Relaxed structures from a DFT study of interstitial H in amorphous In-Ga-Zn oxide (In:Ga:Zn = 3:1:1)

They can include metastable forms and reference structures, such as a clean host or a free molecule. Learned potentials proposed many of the starting structures, and made any amorphous part.

A periodic cell (Ga14HIn42O98Zn14, charge -1), relaxed in r2SCAN:
169
Lattice="12.9995 0 0 0 12.9995 0 0 0 12.9995" pbc="T T T"
O 5.169 5.489 0.082
O 2.433 2.427 0.168
O 12.511 2.35 0.151
In 0.851 4.047 0.357
In 1.716 11.331 0.366
In 9.091 4.606 0.508
O 8.098 6.637 0.49
O 9.08 12.414 0.643
O 9.781 2.612 0.716
O 8.639 9.419 0.709
In 12.715 8.891 0.836
Zn 3.77 1.153 0.923
O 3.577 10.401 1.011
In 5.623 3.795 1.129
Zn 6.843 8.61 1.09
O 11.361 10.754 1.12
Ga 5.241 11.266 1.14
O 2.46 4.851 1.368
O 0.249 6.942 1.453
Zn 4.884 6.694 1.647
O 10.91 7.906 1.551
O 1.001 0.042 1.719
In 11.453 2.422 1.927
O 7.484 4.176 1.934
O 3.126 7.74 1.854
O 4.785 12.857 1.867
O 0.9 10.228 2.011
O 12.5 4.406 2.055
Ga 1.855 6.415 2.096
Ga 11.588 6.203 2.223
O 6.435 10.334 2.157
O 4.474 2.471 2.307
O 9.921 5.326 2.34
Ga 9.089 0.002 2.351
In 9.98 9.659 2.425
O 10.87 0.489 2.64
In 12.361 11.9 2.619
O 6.39 7.477 2.695
In 8.234 6.465 2.845
O 7.748 1.126 2.938
O 4.806 5.126 2.927
In 2.783 9.65 2.941
In 3.088 3.9 3.206
In 5.572 0.982 3.5
O 9.031 11.4 3.455
In 8.071 3.161 3.577
In 1.828 0.514 3.657
O 9.142 8.217 3.709
O 1.496 2.629 3.793
O 1.603 5.625 3.79
O 11.225 2.954 3.926
O 11.658 10.32 3.96
O 11.781 6.562 4.068
In 7.088 10.829 4.061
O 2.386 11.46 4.068
In 12.997 4.093 4.18
Zn 5.888 8.212 4.418
O 4.324 9.5 4.418
O 1.546 8.758 4.476
O 3.682 0.855 4.642
O 7.702 5.207 4.552
O 0.087 12.724 4.577
O 6.207 2.798 4.663
O 5.821 12.274 4.7
In 5.559 5.007 4.884
In 0.564 6.988 5.045
Zn 10.358 11.3 5.072
In 10.59 7.979 5.242
Ga 10.561 1.901 5.254
In 0.661 10.532 5.289
O 8.866 2.593 5.402
O 3.598 4.114 5.387
O 6.927 9.425 5.509
In 3.937 11.687 5.492
O 5.141 6.913 5.71
O 10.289 0.126 5.841
In 3.327 8.458 5.957
In 3.314 2.186 6.224
O 0.066 4.871 6.172
Zn 8.769 5.05 6.219
O 9.872 9.8 6.224
Ga 7.017 2.382 6.3
O 11.937 2.209 6.466
O 12.36 8.104 6.459
O 9.347 6.925 6.552
O 1.998 6.952 6.565
O 2.462 10.383 6.637
In 12.826 0.297 6.655
Zn 8.202 8.754 6.736
O 1.969 0.603 6.767
O 12.447 11.237 6.858
O 7.404 0.736 7.042
O 5.189 2.196 7.211
In 2.71 5.106 7.159
Ga 9.153 0.295 7.31
Ga 11.922 3.914 7.288
O 7.361 3.951 7.276
O 10.145 4.334 7.455
H 5.521 11.252 7.482
O 4.793 11.892 7.512
O 2.324 3.159 7.949
O 4.639 5.27 7.928
O 4.14 8.57 7.883
In 5.58 7.084 7.954
In 10.926 10.413 8.047
In 0.138 7.139 8.13
O 7.433 7.785 8.249
O 9.415 11.845 8.381
In 5.755 0.648 8.514
Zn 5.618 3.787 8.459
O 9.632 1.512 8.659
In 9.447 6.901 8.701
In 2.836 10.02 8.737
O 12.832 0.586 8.803
In 2.025 0.995 8.809
In 8.784 3.447 8.933
O 9.682 9.011 8.914
O 12.462 3.658 9.034
O 1.675 5.915 8.96
O 11.491 6.525 9.272
O 1.065 8.675 9.269
Zn 11.509 1.844 9.489
O 2.104 11.847 9.533
O 6.688 2.675 9.626
O 3.998 0.984 9.721
O 8.653 5.326 9.806
In 1.446 4.019 9.862
O 6.867 12.58 9.854
O 11.874 10.712 9.963
Zn 0.208 12.052 9.987
Zn 2.381 7.399 10.103
Ga 8.4 9.425 10.15
O 6.612 9.8 10.177
In 8.906 12.848 10.185
O 5.553 6.519 10.435
O 3.562 9.022 10.546
O 1.551 1.977 10.621
O 3.537 4.201 10.629
O 10.409 3.065 10.707
In 11.439 4.937 10.691
Zn 12.953 9.205 10.755
Ga 5.799 11.368 10.788
Zn 3.619 12.174 10.769
Zn 5.441 8.463 10.878
O 8.561 7.811 11.029
O 10.746 0.311 11.259
O 9.027 10.896 11.279
In 3.61 2.281 11.352
In 7.382 6.079 11.413
Ga 6.914 2.506 11.459
O 0.371 4.761 11.505
Ga 4.216 5.65 11.527
O 8.276 1.326 11.584
O 2.787 6.734 11.86
O 11.506 8.988 12.037
In 11.113 11.279 12.039
O 0.161 12.119 12.04
Ga 9.999 1.833 12.075
O 7.509 4.109 12.141
O 10.533 5.712 12.393
O 1.276 9.413 12.383
O 2.873 12.891 12.44
In 0.933 1.025 12.534
O 5.382 2.284 12.507
O 6.352 11.359 12.626
In 9.852 7.73 12.686
In 3.251 8.607 12.727
O 5.357 8.337 12.871
Ga 8.129 11.054 12.981

A periodic cell (Ga14HIn42O98Zn14, charge -1), relaxed in HSE06:
169
Lattice="12.9995 0 0 0 12.9995 0 0 0 12.9995" pbc="T T T"
O 2.461 2.422 0.14
O 5.126 5.459 0.123
O 12.567 2.325 0.201
In 0.847 4.033 0.358
In 1.704 11.326 0.389
In 9.085 4.62 0.513
O 8.101 6.639 0.488
O 9.818 2.643 0.679
O 8.635 9.421 0.723
O 9.045 12.415 0.654
In 12.71 8.893 0.839
Zn 3.792 1.146 0.899
O 3.559 10.394 1.036
In 5.614 3.779 1.139
Zn 6.836 8.603 1.1
O 11.357 10.766 1.119
Ga 5.23 11.249 1.141
O 2.425 4.832 1.388
O 0.238 6.947 1.451
O 10.911 7.916 1.544
O 1.007 0.019 1.747
Zn 4.872 6.69 1.66
In 11.444 2.416 1.921
O 7.484 4.119 1.908
O 3.102 7.73 1.867
O 4.803 12.854 1.851
O 0.889 10.214 2.016
O 12.488 4.411 2.056
Ga 1.833 6.404 2.098
Ga 11.586 6.215 2.235
O 6.405 10.315 2.172
O 4.473 2.462 2.309
O 9.914 5.346 2.334
In 9.987 9.661 2.425
Ga 9.076 12.99 2.357
O 10.857 0.484 2.624
In 12.349 11.912 2.616
O 6.396 7.458 2.704
O 7.732 1.107 2.946
O 4.796 5.11 2.937
In 8.248 6.484 2.855
In 2.752 9.631 2.956
In 3.093 3.894 3.21
In 5.555 0.966 3.495
O 9.017 11.387 3.453
In 8.033 3.139 3.568
In 1.827 0.505 3.669
O 9.167 8.218 3.71
O 1.522 2.62 3.788
O 1.588 5.622 3.79
O 11.274 2.907 3.922
O 11.656 10.356 3.947
In 7.081 10.831 4.046
O 11.779 6.618 4.06
O 2.387 11.451 4.082
In 0.02 4.066 4.152
Zn 5.864 8.21 4.42
O 4.284 9.465 4.429
O 7.695 5.193 4.524
O 1.509 8.766 4.511
O 0.1 12.727 4.594
O 3.673 0.847 4.658
O 6.197 2.779 4.663
O 5.798 12.254 4.676
In 5.565 5.003 4.866
In 0.554 6.963 5.064
Zn 10.348 11.298 5.071
Ga 10.557 1.889 5.247
In 10.592 7.97 5.257
In 0.659 10.558 5.287
O 8.867 2.592 5.367
O 3.618 4.113 5.399
O 6.934 9.428 5.48
In 3.935 11.682 5.492
O 5.163 6.888 5.711
O 10.252 0.124 5.832
In 3.278 8.473 5.969
O 0.025 4.846 6.116
In 3.326 2.193 6.231
Zn 8.77 5.043 6.197
O 9.896 9.792 6.232
Ga 7.018 2.372 6.291
O 11.91 2.176 6.487
O 2.014 6.921 6.548
O 9.342 6.919 6.547
O 12.351 8.044 6.487
In 12.845 0.301 6.668
Zn 8.205 8.773 6.724
O 2.46 10.398 6.653
O 1.967 0.643 6.789
O 12.441 11.245 6.856
O 7.405 0.741 7.046
O 5.193 2.194 7.217
In 2.762 5.118 7.183
Ga 9.151 0.302 7.316
O 7.368 3.94 7.253
Ga 11.918 3.905 7.261
O 10.143 4.314 7.428
H 5.532 11.282 7.463
O 4.809 11.921 7.487
In 5.589 7.118 7.894
O 4.119 8.565 7.873
O 2.35 3.186 7.952
O 4.662 5.309 7.975
In 10.923 10.431 8.057
In 0.132 7.134 8.16
O 7.43 7.798 8.232
Zn 5.644 3.799 8.434
O 9.427 11.861 8.391
In 5.76 0.655 8.522
O 9.624 1.52 8.66
In 9.454 6.919 8.681
In 2.827 10.015 8.749
O 12.847 0.593 8.807
In 2.038 0.997 8.82
In 8.791 3.455 8.905
O 9.681 9.021 8.91
O 12.472 3.674 9.006
O 1.67 5.919 8.957
O 11.481 6.516 9.274
O 1.065 8.669 9.278
Zn 11.515 1.867 9.451
O 2.109 11.847 9.528
O 6.708 2.695 9.619
O 4.004 1.003 9.727
O 8.655 5.337 9.754
O 6.876 12.582 9.845
In 1.441 4.025 9.855
O 11.882 10.716 9.965
Zn 0.209 12.065 9.997
Zn 2.394 7.399 10.106
Ga 8.412 9.427 10.161
O 6.627 9.793 10.198
In 8.905 12.851 10.193
O 5.58 6.519 10.493
O 3.562 9.033 10.547
O 1.564 1.984 10.613
O 3.518 4.231 10.643
O 10.432 3.069 10.69
In 11.439 4.941 10.691
Zn 12.961 9.221 10.77
Ga 5.812 11.367 10.785
Zn 3.617 12.182 10.778
Zn 5.44 8.462 10.9
O 8.586 7.816 11.033
O 10.726 0.299 11.274
In 3.623 2.318 11.334
O 9.033 10.897 11.287
Ga 6.926 2.534 11.449
In 7.431 6.08 11.377
O 0.358 4.728 11.505
Ga 4.231 5.66 11.55
O 8.276 1.343 11.57
O 2.802 6.75 11.863
Ga 9.994 1.845 12.049
In 11.118 11.281 12.041
O 7.538 4.133 12.115
O 11.506 8.999 12.05
O 0.161 12.129 12.052
O 10.502 5.717 12.364
O 1.277 9.419 12.399
In 0.967 1.02 12.527
O 5.391 2.31 12.487
O 2.858 12.864 12.46
O 6.348 11.336 12.632
In 9.854 7.731 12.697
In 3.242 8.612 12.738
O 5.331 8.342 12.895
Ga 8.127 11.047 12.984
